Relaxed surfaces of CaGe2O5 (P-1)

Miller indices refer to the conventional cell with roughly a = 5.4 Å, b = 5.5 Å, c = 6.9 Å, alpha = 104.8°, beta = 102.1°, gamma = 106.8°. A slab's termination, or an adsorbate's site, needn't be the most stable one. Unless it was free, the lattice is the bulk crystal's, which may come from another functional.

A (110) slab (6 Ca, 12 Ge and 30 O atoms), relaxed in r2SCAN:
48
Lattice="6.882 0 0 0.3264 8.7887 0 0 0 23.363" pbc="T T F"
O 6.413 0.604 7.72
O 3.264 8.267 7.714
O 5.468 6.171 8.049
O 1.967 2.509 8.159
O 4.102 3.809 8.382
O 0.68 4.91 8.384
Ca 4.161 1.35 8.451
Ca 0.826 7.366 8.511
Ge 0.519 1.62 8.689
Ge 4.094 7.118 8.661
Ge 2.332 4.198 8.828
Ge 5.775 4.538 8.829
O 2.82 5.988 9.228
O 6.231 2.805 9.356
O 1.167 0.534 9.92
O 4.931 8.011 9.952
O 2.052 3.867 10.594
O 5.431 4.998 10.574
O 3.895 1.69 10.877
O 0.748 6.938 10.978
Ca 2.943 5.883 11.633
O 6.033 0.572 11.653
Ge 2.654 2.603 11.679
Ca 6 2.818 11.73
Ge 6.289 6.097 11.684
O 2.91 8.129 11.71
Ge 1.194 8.745 11.681
Ge 4.635 8.745 11.681
O 1.312 1.762 12.385
O 5.048 7.011 12.486
O 3.511 3.703 12.789
O 6.89 4.833 12.769
O 4.012 0.69 13.411
O 0.894 8.167 13.443
O 2.711 5.895 14.007
O 6.122 2.712 14.135
Ge 3.168 4.162 14.533
Ge 6.61 4.502 14.535
Ge 4.849 1.583 14.702
Ge 1.541 7.08 14.674
Ca 1.235 1.334 14.852
Ca 4.782 7.35 14.912
O 1.38 3.79 14.979
O 4.841 4.891 14.981
O 6.976 6.191 15.204
O 3.475 2.53 15.314
O 5.679 0.433 15.649
O 2.53 8.097 15.643

A (110) slab with F added as an adsorbate (6 Ca, 1 F, 12 Ge and 30 O atoms, net moment 1 μB), relaxed in r2SCAN with the first 30 atoms held:
49
Lattice="6.882 0 0 0.3264 8.7887 0 0 0 23.363" pbc="T T F"
O 6.413 0.604 6.47
O 3.264 8.267 6.464
O 5.468 6.171 6.799
O 1.967 2.509 6.909
O 4.102 3.809 7.132
O 0.68 4.91 7.134
Ca 4.161 1.35 7.201
Ca 0.826 7.366 7.261
Ge 0.519 1.62 7.439
Ge 4.094 7.118 7.411
Ge 2.332 4.198 7.578
Ge 5.775 4.538 7.579
O 2.82 5.988 7.978
O 6.231 2.805 8.106
O 1.167 0.534 8.67
O 4.931 8.011 8.702
O 2.052 3.867 9.344
O 5.431 4.998 9.324
O 3.895 1.69 9.627
O 0.748 6.938 9.728
O 6.033 0.572 10.403
Ge 2.654 2.603 10.429
Ca 2.943 5.883 10.383
Ge 6.289 6.097 10.434
Ge 1.194 8.745 10.431
Ge 4.635 8.745 10.431
Ca 6 2.818 10.48
O 2.91 8.129 10.46
O 1.312 1.762 11.135
O 5.048 7.011 11.236
O 6.95 4.821 11.451
O 3.475 3.665 11.591
O 4.01 0.63 12.155
O 0.945 8.217 12.211
O 2.712 5.933 12.664
O 6.123 2.627 12.824
Ge 6.655 4.473 13.209
Ge 4.813 1.599 13.409
Ge 1.572 7.046 13.439
Ge 3.155 4.247 13.477
O 4.949 4.864 13.541
Ca 1.277 1.392 13.569
O 1.34 3.716 13.608
Ca 4.733 7.189 13.737
O 7.003 6.185 13.908
O 3.481 2.506 14.091
O 5.653 0.374 14.321
O 2.539 8.143 14.352
F 3 5.097 15.055

A (110) slab with F added as an adsorbate (6 Ca, 1 F, 12 Ge and 30 O atoms, net moment 1 μB), relaxed in r2SCAN with the first 30 atoms held:
49
Lattice="6.882 0 0 0.3264 8.7887 0 0 0 23.363" pbc="T T F"
O 6.413 0.604 6.47
O 3.264 8.267 6.464
O 5.468 6.171 6.799
O 1.967 2.509 6.909
O 4.102 3.809 7.132
O 0.68 4.91 7.134
Ca 4.161 1.35 7.201
Ca 0.826 7.366 7.261
Ge 0.519 1.62 7.439
Ge 4.094 7.118 7.411
Ge 2.332 4.198 7.578
Ge 5.775 4.538 7.579
O 2.82 5.988 7.978
O 6.231 2.805 8.106
O 1.167 0.534 8.67
O 4.931 8.011 8.702
O 2.052 3.867 9.344
O 5.431 4.998 9.324
O 3.895 1.69 9.627
O 0.748 6.938 9.728
O 6.033 0.572 10.403
Ge 2.654 2.603 10.429
Ca 2.943 5.883 10.383
Ge 6.289 6.097 10.434
Ge 1.194 8.745 10.431
Ge 4.635 8.745 10.431
Ca 6 2.818 10.48
O 2.91 8.129 10.46
O 1.312 1.762 11.135
O 5.048 7.011 11.236
O 3.53 3.717 11.502
O 6.873 4.818 11.518
O 4.007 0.652 12.218
O 0.937 8.135 12.168
O 2.693 5.906 12.73
O 6.131 2.689 12.976
Ge 3.189 4.183 13.25
Ge 6.61 4.475 13.29
Ge 4.885 1.5 13.525
Ge 1.506 7.05 13.456
Ca 1.491 1.339 13.559
O 1.406 3.797 13.701
O 4.837 4.922 13.698
Ca 4.714 7.31 13.7
O 6.228 0.226 13.839
O 3.521 2.581 14.001
O 6.956 6.157 13.97
O 2.507 8.026 14.427
F 4.4 0.571 15.047

A (110) slab with F added as an adsorbate (6 Ca, 1 F, 12 Ge and 30 O atoms, net moment 1 μB), relaxed in HSE06+D4 with the first 30 atoms held:
49
Lattice="6.882 0 0 0.3264 8.7887 0 0 0 23.363" pbc="T T F"
O 6.413 0.604 6.47
O 3.264 8.267 6.464
O 5.468 6.171 6.799
O 1.967 2.509 6.909
O 4.102 3.809 7.132
O 0.68 4.91 7.134
Ca 4.161 1.35 7.201
Ca 0.826 7.366 7.261
Ge 0.519 1.62 7.439
Ge 4.094 7.118 7.411
Ge 2.332 4.198 7.578
Ge 5.775 4.538 7.579
O 2.82 5.988 7.978
O 6.231 2.805 8.106
O 1.167 0.534 8.67
O 4.931 8.011 8.702
O 2.052 3.867 9.344
O 5.431 4.998 9.324
O 3.895 1.69 9.627
O 0.748 6.938 9.728
O 6.033 0.572 10.403
Ge 2.654 2.603 10.429
Ca 2.943 5.883 10.383
Ge 6.289 6.097 10.434
Ge 1.194 8.745 10.431
Ge 4.635 8.745 10.431
Ca 6 2.818 10.48
O 2.91 8.129 10.46
O 1.312 1.762 11.135
O 5.048 7.011 11.236
O 6.937 4.813 11.452
O 3.481 3.616 11.627
O 4.019 0.608 12.197
O 0.882 8.221 12.215
O 2.695 5.923 12.656
O 6.159 2.596 12.843
Ge 6.673 4.503 13.207
Ge 4.774 1.684 13.333
Ge 1.558 7.085 13.398
Ca 1.405 1.376 13.476
Ge 3.137 4.264 13.471
O 4.954 4.833 13.516
O 1.342 3.721 13.61
Ca 4.634 7.124 13.68
O 7.004 6.193 13.895
O 3.488 2.53 14.12
O 2.546 8.128 14.336
O 5.557 0.41 14.392
F 3.033 5.105 15.049

A (110) slab (6 Ca, 12 Ge and 30 O atoms), relaxed in HSE06+D4 with the first 30 atoms held:
48
Lattice="6.882 0 0 0.3264 8.7887 0 0 0 23.363" pbc="T T F"
O 6.413 0.604 6.47
O 3.264 8.267 6.464
O 5.468 6.171 6.799
O 1.967 2.509 6.909
O 4.102 3.809 7.132
O 0.68 4.91 7.134
Ca 4.161 1.35 7.201
Ca 0.826 7.366 7.261
Ge 0.519 1.62 7.439
Ge 4.094 7.118 7.411
Ge 2.332 4.198 7.578
Ge 5.775 4.538 7.579
O 2.82 5.988 7.978
O 6.231 2.805 8.106
O 1.167 0.534 8.67
O 4.931 8.011 8.702
O 2.052 3.867 9.344
O 5.431 4.998 9.324
O 3.895 1.69 9.627
O 0.748 6.938 9.728
O 6.033 0.572 10.403
Ge 2.654 2.603 10.429
Ca 2.943 5.883 10.383
Ge 6.289 6.097 10.434
Ge 1.194 8.745 10.431
Ge 4.635 8.745 10.431
Ca 6 2.818 10.48
O 2.91 8.129 10.46
O 1.312 1.762 11.135
O 5.048 7.011 11.236
O 3.506 3.703 11.529
O 6.882 4.83 11.509
O 4.015 0.703 12.142
O 0.897 8.161 12.18
O 2.703 5.885 12.74
O 6.118 2.714 12.874
Ge 3.166 4.162 13.263
Ge 6.609 4.499 13.266
Ge 4.845 1.588 13.431
Ge 1.542 7.074 13.401
Ca 1.234 1.332 13.58
O 1.378 3.794 13.707
O 4.84 4.884 13.71
Ca 4.789 7.351 13.658
O 6.981 6.185 13.927
O 3.475 2.535 14.038
O 5.665 0.435 14.375
O 2.529 8.091 14.362

A (110) slab (8 Ca, 16 Ge and 40 O atoms), relaxed in r2SCAN+rVV10:
64
Lattice="6.8523 0 0 0.4027 8.7703 0 0 0 26.3012" pbc="T T F"
O 3.33 8.254 7.642
O 6.404 0.622 7.656
O 5.516 6.141 8.026
O 2.02 2.482 8.176
Ca 4.181 1.336 8.41
O 4.148 3.791 8.367
O 0.743 4.883 8.361
Ca 0.865 7.33 8.473
Ge 4.139 7.104 8.602
Ge 0.555 1.596 8.653
Ge 2.388 4.185 8.817
Ge 5.816 4.513 8.821
O 2.874 5.986 9.193
O 6.269 2.784 9.36
O 1.14 0.432 9.844
O 4.991 8.034 9.865
O 2.126 3.898 10.585
O 5.483 4.977 10.564
O 3.899 1.668 10.853
O 0.844 6.902 10.995
Ca 3.072 5.831 11.604
Ge 1.272 8.71 11.611
Ge 4.701 8.711 11.59
O 6.009 0.563 11.665
Ge 2.713 2.643 11.685
Ca 6.016 2.835 11.732
Ge 6.392 6.004 11.713
O 2.986 8.096 11.701
O 1.333 1.741 12.238
O 5.136 7.005 12.39
O 3.617 3.616 12.836
O 6.991 4.794 12.815
O 3.954 0.622 13.465
O 0.982 8.214 13.486
O 2.837 6.003 13.911
O 6.237 2.497 14.063
Ca 1.554 1.403 14.569
Ge 4.857 1.595 14.616
O 1.561 3.675 14.636
O 4.987 4.912 14.6
Ge 1.581 7.005 14.588
Ge 3.272 4.298 14.712
Ge 6.701 4.299 14.69
Ca 4.901 7.178 14.697
O 7.129 6.106 15.306
O 3.671 2.571 15.449
O 5.444 0.341 15.716
O 2.49 8.032 15.737
O 2.982 4.975 16.436
O 6.43 3.806 16.457
O 1.301 1.454 16.941
O 5.099 7.022 17.108
Ge 5.182 0.054 17.484
Ge 2.157 8.496 17.48
Ge 0.163 2.643 17.648
Ge 3.834 5.904 17.699
Ca 7.108 5.678 17.828
O 3.422 0.448 17.934
Ca 3.389 2.902 17.891
O 0.378 8.126 17.94
O 5.55 1.757 18.125
O 2.457 6.867 18.275
O 1.166 3.616 18.645
O 4.643 4.754 18.659

A (110) slab (12 Ca, 24 Ge and 60 O atoms), relaxed in r2SCAN+rVV10 with the first 32 atoms held:
96
Lattice="6.8523 0 0 0.4027 8.7703 0 0 0 32.2819" pbc="T T F"
O 3.999 0.575 13.491
O 1.037 8.285 13.506
O 2.828 6.018 13.916
O 6.237 2.484 14.093
Ca 1.598 1.405 14.575
Ge 3.252 4.297 14.646
Ge 6.678 4.297 14.646
O 4.962 4.909 14.632
Ge 1.608 7.065 14.616
Ge 4.897 1.529 14.675
O 1.543 3.685 14.66
Ca 4.906 7.189 14.717
O 7.119 6.11 15.198
O 3.677 2.576 15.375
O 5.468 0.309 15.786
O 2.505 8.019 15.801
O 6.42 3.87 16.496
O 2.934 4.931 16.481
O 1.359 1.604 16.907
O 5.172 6.84 17.084
O 3.493 0.495 17.622
Ge 0.139 2.65 17.607
Ca 0.533 5.761 17.565
Ge 2.186 8.653 17.636
Ge 5.613 8.653 17.636
Ca 3.437 2.774 17.707
Ge 3.831 5.885 17.665
O 0.477 8.04 17.65
O 5.651 1.696 18.188
O 2.611 6.932 18.365
O 1.036 3.605 18.791
O 4.402 4.665 18.776
O 3.352 8.268 7.648
O 6.417 0.617 7.665
O 5.526 6.146 8.024
O 2.031 2.479 8.179
O 0.75 4.883 8.347
Ca 4.197 1.338 8.42
O 4.157 3.792 8.355
Ca 0.871 7.331 8.483
Ge 4.152 7.111 8.606
Ge 0.568 1.593 8.661
Ge 2.396 4.189 8.801
Ge 5.824 4.513 8.812
O 2.879 5.992 9.18
O 6.277 2.784 9.359
O 1.151 0.431 9.856
O 5.002 8.027 9.88
O 5.484 4.979 10.55
O 2.132 3.909 10.567
O 3.917 1.674 10.874
O 0.865 6.891 11.03
Ca 3.081 5.844 11.597
Ge 1.289 8.716 11.631
Ge 4.718 8.703 11.615
O 6.024 0.553 11.664
Ge 2.709 2.655 11.665
Ca 6.003 2.813 11.734
Ge 6.395 5.989 11.709
O 3.003 8.102 11.703
O 1.34 1.758 12.237
O 5.151 6.989 12.402
O 3.591 3.657 12.813
O 6.953 4.738 12.79
O 1.445 0.523 19.469
O 5.338 8.212 19.492
O 0.288 5.961 19.88
O 3.695 2.422 20.045
Ca 5.885 1.366 20.548
Ge 2.327 1.524 20.617
O 5.865 3.626 20.617
O 2.436 4.848 20.579
Ge 5.896 6.961 20.573
Ge 0.72 4.246 20.667
Ge 4.149 4.234 20.651
Ca 2.358 7.106 20.685
O 4.573 6.059 21.252
O 1.119 2.506 21.407
O 2.904 0.27 21.715
O 6.806 7.971 21.732
O 3.885 3.749 22.426
O 0.436 4.922 22.402
O 5.612 1.395 22.923
O 2.559 6.958 23.101
Ge 6.467 8.437 23.47
Ge 3.042 8.76 23.481
Ge 4.468 2.586 23.621
Ge 1.286 5.839 23.676
Ca 4.567 5.619 23.799
O 0.879 0.387 23.927
Ca 0.839 2.841 23.862
O 4.689 8.067 23.935
O 3.005 1.7 24.103
O 6.765 6.804 24.258
O 5.471 3.562 24.617
O 2.087 4.682 24.633
